Relaxed structures: In0.125Ga0.875Sb/In0.1875Al0.4375Ga0.375Sb on GaSb(001)

Each layer is strained to the substrate's lattice, and an alloy is one quasirandom cell.

A superlattice of the two layers (Al10Ga29In9Sb48), relaxed in r2SCAN:
96
Lattice="8.6394 0 0 0 8.6394 0 0 0 37.5702" pbc="T T T"
Ga 0.029 4.345 0.73
In 0.028 8.626 0.739
Ga 4.297 4.339 0.778
Ga 4.288 8.62 0.783
Sb 6.494 4.408 2.238
Sb 2.153 4.327 2.335
Sb 6.401 8.545 2.323
Sb 2.234 0.001 2.423
Ga 2.176 2.184 3.908
In 6.478 2.179 3.89
Ga 2.171 6.462 3.91
Ga 6.469 6.455 3.897
Sb 4.323 6.464 5.448
Sb 8.637 6.479 5.431
Sb 0.088 2.161 5.508
Sb 4.244 2.17 5.523
Ga 0.014 4.337 6.996
Ga 4.31 4.334 6.998
Ga 0.014 8.623 6.999
Ga 4.309 8.621 7.002
Sb 6.483 0.001 8.524
Sb 2.173 4.334 8.519
Sb 6.471 4.321 8.501
Sb 2.159 8.627 8.544
Ga 2.175 2.177 10.045
Ga 6.466 2.177 10.046
Ga 2.174 6.465 10.045
Ga 6.466 6.465 10.044
Sb 0.002 2.246 11.549
Sb 0.013 6.398 11.529
Sb 4.32 2.16 11.603
Sb 4.306 6.48 11.582
Ga 4.307 4.333 13.118
Ga 4.299 8.626 13.121
Ga 0.021 4.335 13.155
In 0.023 8.63 13.168
Sb 6.461 4.4 14.629
Sb 2.189 4.319 14.707
Sb 6.367 8.551 14.712
Sb 2.275 0.005 14.793
Ga 2.23 2.182 16.287
In 6.429 2.178 16.292
Ga 2.214 6.461 16.275
Ga 6.419 6.455 16.276
Sb 8.637 6.48 17.703
Sb 0.102 2.158 17.804
Sb 4.313 6.466 17.899
Sb 4.235 2.166 18.001
Al 4.3 4.342 19.492
In 0.018 4.352 19.487
In 0.018 8.607 19.495
Al 4.298 8.611 19.502
Sb 2.249 4.341 21.139
Sb 6.389 4.326 21.097
Sb 6.398 8.624 21.127
Sb 2.237 8.617 21.171
Al 6.443 2.174 22.642
Ga 2.197 2.179 22.652
Ga 2.196 6.46 22.687
Ga 6.441 6.457 22.65
Sb 0.007 2.246 24.126
Sb 8.63 6.399 24.133
Sb 4.314 2.166 24.233
Sb 4.327 6.472 24.238
In 0 0.002 25.77
Ga 0.002 4.322 25.754
Ga 4.318 4.321 25.757
Al 4.315 8.638 25.765
Sb 2.172 4.324 27.3
Sb 6.467 4.318 27.293
Sb 6.381 0.004 27.39
Sb 2.251 8.631 27.398
Al 2.205 2.18 28.888
Al 6.432 2.183 28.882
Ga 2.199 6.454 28.879
Al 6.432 6.458 28.877
Sb 8.635 2.165 30.33
Sb 0.003 6.476 30.326
Sb 4.322 2.17 30.506
Sb 4.308 6.468 30.494
In 0 -0.001 32.063
In -0.001 4.322 32.069
Al 4.317 4.322 32.052
Al 4.315 8.636 32.061
Sb 2.242 0.012 33.711
Sb 2.258 4.308 33.687
Sb 6.376 4.325 33.693
Sb 6.392 8.629 33.713
Ga 2.208 2.177 35.242
Al 6.434 2.172 35.236
Ga 2.203 6.464 35.193
Ga 6.43 6.463 35.235
Sb 0.01 2.25 36.7
Sb 0.021 6.4 36.656
Sb 4.313 2.159 36.848
Sb 4.29 6.48 36.801
